Relaxed structures from a DFT study of these cases:
- an inhibitor layer of butyltrihydroxysilane (bound by Si(nBu)(OH)3 + OH* → SiC4H11O3* + H2O) on amorphous Al2O3 with 7.2 OH per nm²
- a full inhibitor layer of butyltrihydroxysilane (bound by Si(nBu)(OH)3 + OH* → SiC4H11O3* + H2O) on amorphous Al2O3 with 7.2 OH per nm²

They can include metastable forms and reference structures, such as a clean host or a free molecule. Learned potentials proposed many of the starting structures, and made any amorphous part.

A slab (Al36H14O61), relaxed in r2SCAN+rVV10 with the first 52 atoms held:
111
Lattice="10.3634 0 0 -0.0736 10.699 0 0 0 32.5" pbc="T T F"
H 0.559 4.656 6
H 9.607 0.713 6.199
H 5.632 10.403 6.731
O 0.467 5.129 6.829
O 9.748 10.666 6.761
H 9.216 6.821 7.071
O 5.081 10.394 7.52
H 5.85 3.325 7.611
H 1.074 0.032 7.696
O 8.667 6.339 7.703
O 9.895 2.857 7.856
O 7.309 9.059 7.923
O 7.394 1.112 8.008
O 5.21 2.731 8.013
O 2.407 3.369 8.13
Al 9.449 4.684 8.081
Al 1.776 5.05 8.104
O 2.843 6.349 8.106
Al 8.641 10.293 8.097
O 1.708 0.529 8.281
Al 1.059 2.227 8.485
Al 5.694 1.061 8.626
O 7.882 4.029 8.639
O 9.609 8.793 8.656
Al 8.473 2.212 8.85
Al 5.698 9.097 8.78
Al 8.071 7.672 8.858
O 3.776 9.044 9.201
Al 3.864 3.176 9.336
O 0.419 4.942 9.326
O 9.387 0.712 9.424
Al 3.141 7.388 9.432
O 4.031 1.361 9.509
O 6.329 7.542 9.528
Al 2.936 10.63 9.5
O 5.972 10.427 9.972
Al 6.879 4.149 10.114
O 0.801 2.328 10.245
O 5.134 4.168 10.174
Al 10.305 8.272 10.16
O 1.593 7.613 10.329
O 9.011 7.104 10.36
O 7.605 2.534 10.503
O 2.728 4.054 10.619
Al 0.226 0.58 10.739
O 4.096 6.629 10.674
Al 0.954 4.024 10.781
O 1.936 10.629 10.955
O 7.274 5.504 11.122
Al 5.875 6.843 11.183
O 9.971 9.604 11.252
Al 4.009 4.947 11.604
Al 5.886 10.122 11.642
Al 8.892 5.934 11.701
O 10.054 4.546 11.953
Al 8.014 1.818 12.089
Al 1.987 7.267 12.083
O 9.743 1.33 12.209
O 6.371 8.45 12.192
O 4.387 10.535 12.499
O 6.887 0.554 12.578
O 2.476 5.649 12.569
O 5.235 5.972 12.621
O 0.264 7.419 12.66
Al 2.552 10.396 12.688
O 4.512 3.569 12.77
Al 10.095 9.121 12.898
O 2.731 8.533 13.063
O 7.63 3.125 13.179
O 2.307 1.427 13.324
O 8.611 5.926 13.511
O 0.876 10.226 13.533
Al 0.397 1.206 13.71
Al 3.492 2.587 13.833
Al 6.011 3.335 13.782
Al 9.672 4.359 13.808
Al 7.062 8.506 13.873
Al 5.346 0.234 14.042
O 8.814 8.618 13.962
O 0.303 2.915 14.341
Al 2.267 5.353 14.312
Al 5.127 6.142 14.326
O 5.071 1.912 14.497
O 0.547 5.511 14.534
Al 9.955 7.036 14.46
H 1.247 3.25 14.658
O 2.622 3.737 14.8
O 6.488 7.145 14.806
O 6.62 9.991 14.788
O 9.396 0.923 14.92
O 6.043 4.715 14.918
O 3.489 6.568 14.879
Al 2.845 8.336 14.935
O 3.887 9.987 14.904
Al 7.64 5.626 15.094
O 0.976 8.044 15.172
O 8.653 4.133 15.341
Al 8.047 10.65 15.653
Al 9.17 2.511 15.864
O 8.852 6.736 15.942
H 3.89 10.064 15.875
H 0.808 8.41 16.049
O 7.614 1.555 16.369
H 8.571 7.581 16.35
O 3.008 8.624 16.689
O 8.503 9.413 16.784
H 7.005 1.768 17.075
O 10.122 2.467 17.29
H 2.983 7.888 17.298
H 0.326 3.197 17.53
H 8.957 9.668 17.588

A slab (Al36C12H44O67Si3), relaxed in r2SCAN+rVV10 with the first 52 atoms held:
162
Lattice="10.3634 0 0 -0.0736 10.699 0 0 0 32.5" pbc="T T F"
H 0.559 4.656 6
H 9.607 0.713 6.199
H 5.632 10.403 6.731
O 0.467 5.129 6.829
O 9.748 10.666 6.761
H 9.216 6.821 7.071
O 5.081 10.394 7.52
H 5.85 3.325 7.611
H 1.074 0.032 7.696
O 8.667 6.339 7.703
O 9.895 2.857 7.856
O 7.309 9.059 7.923
O 7.394 1.112 8.008
O 5.21 2.731 8.013
O 2.407 3.369 8.13
Al 9.449 4.684 8.081
Al 1.776 5.05 8.104
O 2.843 6.349 8.106
Al 8.641 10.293 8.097
O 1.708 0.529 8.281
Al 1.059 2.227 8.485
Al 5.694 1.061 8.626
O 7.882 4.029 8.639
O 9.609 8.793 8.656
Al 8.473 2.212 8.85
Al 5.698 9.097 8.78
Al 8.071 7.672 8.858
O 3.776 9.044 9.201
Al 3.864 3.176 9.336
O 0.419 4.942 9.326
O 9.387 0.712 9.424
Al 3.141 7.388 9.432
O 4.031 1.361 9.509
O 6.329 7.542 9.528
Al 2.936 10.63 9.5
O 5.972 10.427 9.972
Al 6.879 4.149 10.114
O 0.801 2.328 10.245
O 5.134 4.168 10.174
Al 10.305 8.272 10.16
O 1.593 7.613 10.329
O 9.011 7.104 10.36
O 7.605 2.534 10.503
O 2.728 4.054 10.619
Al 0.226 0.58 10.739
O 4.096 6.629 10.674
Al 0.954 4.024 10.781
O 1.936 10.629 10.955
O 7.274 5.504 11.122
Al 5.875 6.843 11.183
O 9.971 9.604 11.252
Al 4.009 4.947 11.604
Al 5.898 10.105 11.638
Al 8.881 5.953 11.723
O 10.051 4.566 11.952
Al 8.015 1.812 12.087
Al 1.993 7.261 12.085
O 9.743 1.329 12.193
O 6.391 8.439 12.204
O 4.393 10.518 12.483
O 6.886 0.542 12.589
O 2.49 5.644 12.579
O 5.237 5.979 12.619
O 0.272 7.419 12.661
Al 2.556 10.394 12.688
O 4.502 3.564 12.756
Al 10.101 9.117 12.898
O 2.736 8.531 13.068
O 7.629 3.116 13.176
O 2.306 1.434 13.318
O 8.604 5.952 13.548
O 0.881 10.227 13.523
Al 0.396 1.201 13.688
Al 3.495 2.587 13.828
Al 6.007 3.332 13.759
Al 9.667 4.404 13.801
Al 7.091 8.487 13.885
Al 5.358 0.233 14.013
O 8.833 8.613 13.978
O 0.297 2.923 14.293
Al 2.29 5.358 14.328
Al 5.137 6.137 14.319
O 5.067 1.903 14.478
O 0.574 5.515 14.527
Al 9.964 7.04 14.471
H 1.203 3.253 14.636
O 9.348 0.942 14.842
O 2.66 3.74 14.843
O 6.598 9.964 14.801
O 6.015 4.697 14.885
O 3.505 6.591 14.876
O 6.489 7.152 14.854
Al 2.832 8.344 14.94
O 3.86 10.009 14.89
O 0.993 8.069 15.176
O 8.681 4.135 15.331
Al 7.589 5.585 15.272
Al 8.071 0.015 15.634
Al 9.13 2.5 15.764
H 3.827 10.267 15.825
O 8.998 6.727 15.982
H 0.766 8.449 16.034
O 7.536 1.664 16.236
H 5.854 7.772 16.541
H 2.577 3.019 16.632
O 2.971 8.547 16.728
H 6.848 1.937 16.844
O 8.556 9.74 16.918
O 1.107 0.222 17.019
O 10.201 2.525 17.127
O 7.305 5.56 17.23
H 9.443 9.982 17.211
H 1.799 10.348 17.173
O 5.42 7.499 17.368
O 2.499 2.504 17.454
H 6.538 6.105 17.518
Si 8.848 6.242 17.545
H 10.028 4.257 17.632
Si 1.097 1.72 17.755
Si 4.102 8.386 17.856
O 9.9 5.134 18.043
O 4.599 9.947 18.104
H 2.2 6.123 18.311
H 3.836 5.526 18.512
H 8.078 8.305 18.507
H 5.335 10.084 18.708
C 8.742 7.516 18.859
C 3.031 6.07 19.021
H 9.73 7.987 18.962
C 3.499 7.496 19.359
H 3.64 1.447 19.495
C 0.833 1.484 19.575
H 10.192 1.046 19.652
H 2.679 8.054 19.825
H 1.884 10.343 19.803
H 2.157 4.321 19.878
H 0.759 2.466 20.059
H 7.288 6.525 20.118
H 4.307 7.47 20.099
H 7.611 9.741 20.119
C 2.585 5.261 20.236
C 8.292 6.959 20.215
C 1.841 0.605 20.323
C 3.212 1.251 20.483
H 8.952 6.144 20.524
H 4.508 4.395 20.72
H 1.778 5.798 20.748
H 6.29 8.786 20.81
H 4.189 10.096 20.868
H 3.088 2.228 20.961
C 7.296 9.174 20.999
C 3.714 4.964 21.213
H 1.45 0.36 21.318
C 4.161 0.393 21.307
C 8.26 8.033 21.303
H 5.157 0.837 21.371
H 9.271 8.434 21.438
H 4.157 5.877 21.617
H 7.226 9.872 21.834
H 3.364 4.374 22.062
H 3.791 0.261 22.327
H 7.982 7.567 22.253
